Relaxed surfaces of TiCaAl2N4 (R-3m)

Miller indices refer to the conventional cell with roughly a = 3.1 Å, c = 31.1 Å. A slab's termination, or an adsorbate's site, needn't be the most stable one. Unless it was free, the lattice is the bulk crystal's, which may come from another functional.

A (01-12) slab (8 Al, 4 Ca, 16 N and 4 Ti atoms), relaxed in r2SCAN:
32
Lattice="3.1063 0 0 0 10.8214 0 0 0 25.6924" pbc="T T F"
Al 0 7.792 7.901
N 0 9.548 7.904
N 1.553 6.784 8.276
Ca 0 4.795 8.562
Ti 1.553 10.198 8.999
N 1.553 3.285 9.483
N 0 0.469 9.946
Al 0 2.295 10.11
Al 1.553 7.195 10.25
N 1.553 9.006 10.475
N 0 6.311 10.925
Ca 1.553 4.499 11.475
Ti 0 10.062 11.568
N 0 2.72 12.116
N 1.553 0.01 12.595
Al 1.553 1.818 12.835
Al 0 6.774 12.858
N 0 8.582 13.097
N 1.553 5.872 13.577
Ti 1.553 9.352 14.125
Ca 0 4.094 14.217
N 1.553 2.281 14.767
N 0 10.407 15.217
Al 0 1.398 15.442
Al 1.553 6.298 15.582
N 1.553 8.123 15.747
N 0 5.308 16.21
Ti 0 9.215 16.693
Ca 1.553 3.797 17.13
N 0 1.808 17.416
Al 1.553 0.8 17.792
N 1.553 9.866 17.788

A (01-12) slab (8 Al, 4 Ca, 16 N and 4 Ti atoms), relaxed in r2SCAN with the first 11 atoms held:
32
Lattice="3.1063 0 0 0 10.8214 0 0 0 25.3953" pbc="T T F"
N 0 6.304 10.91
Ca 1.553 4.519 11.52
Ti 0 9.93 11.52
N 0 2.735 12.129
N 1.553 0.003 12.579
Al 0 6.821 12.816
Al 1.553 1.771 12.876
N 0 8.589 13.113
N 1.553 5.858 13.563
Ca 0 4.073 14.173
Ti 1.553 9.484 14.173
N 0 9.344 7.74
Al 0 7.582 7.763
Al 1.553 1.937 8.063
N 1.553 6.649 8.234
Ca 0 4.658 8.354
Ti 1.553 10.08 8.677
N 0 0.845 9.09
N 1.553 3.21 9.574
Al 1.553 7.176 10.198
Al 0 2.313 10.275
N 1.553 9.072 10.323
N 1.553 2.348 14.672
N 0 10.558 14.911
Al 0 1.486 15.336
Al 1.553 6.13 15.725
N 1.553 8.059 15.687
N 0 5.128 16.248
N 1.553 9.007 16.706
Ti 0 10.212 16.777
N 0 1.329 17.166
Ca 1.553 3.243 17.163

A (10-11) slab (16 Al, 8 Ca, 32 N and 8 Ti atoms), relaxed in r2SCAN:
64
Lattice="6.2127 0 0 -1.5532 10.7094 0 0 0 25.7429" pbc="T T F"
Ca 1.553 3.521 6.939
N -0.001 9.776 8.063
N 3.106 9.758 8.075
N 0.074 3.506 8.539
N 3.033 3.508 8.539
Al -0.002 8.095 8.565
Al 3.109 8.079 8.569
Ti 1.561 10.613 9.047
Ti 4.65 10.616 9.047
N 1.551 7.207 9.174
N 4.662 7.219 9.193
Al 4.659 2.91 9.26
Al 1.553 2.892 9.561
N 4.658 1.136 9.709
N 1.554 1.098 9.752
Ca -0.009 5.399 9.846
Ca 3.115 5.395 9.852
N 1.556 9.787 10.751
N 4.654 9.794 10.757
Al 1.554 7.992 11.008
Al 4.659 8 11.018
N 4.659 3.927 11.145
N 1.554 3.911 11.207
Ti 1.553 0.336 11.565
Ti 4.66 0.37 11.566
N 0.005 7.288 11.882
N 3.101 7.286 11.881
Al -0.022 3.208 12.087
Al 3.128 3.204 12.09
N -0.004 1.394 12.344
N 3.109 1.388 12.354
Ca 1.553 5.688 12.875
Ca 4.66 5.698 12.867
N 0.004 9.992 13.399
N 3.103 9.998 13.389
Al 0.022 8.177 13.656
Al 3.084 8.181 13.653
N -0.005 4.097 13.861
N 3.112 4.1 13.862
Ti 0 0.339 14.178
Ti 3.106 0.306 14.176
N 4.659 7.474 14.536
N 1.554 7.458 14.598
Al 1.554 3.386 14.725
Al 4.659 3.393 14.735
N 1.558 1.591 14.986
N 4.656 1.598 14.992
Ca 0.009 5.986 15.897
Ca 3.097 5.99 15.891
N 1.555 10.25 16.034
N 4.658 10.287 15.991
Al 4.659 8.493 16.182
Al 1.553 8.475 16.483
N 1.551 4.167 16.55
N 4.662 4.178 16.569
Ti 1.563 0.77 16.695
Ti 4.651 0.772 16.696
Al 0.002 3.29 17.178
Al 3.104 3.306 17.173
N -0.074 7.879 17.204
N 3.18 7.878 17.204
N 0.001 1.609 17.679
N 3.106 1.628 17.668
Ca 4.659 7.864 18.804
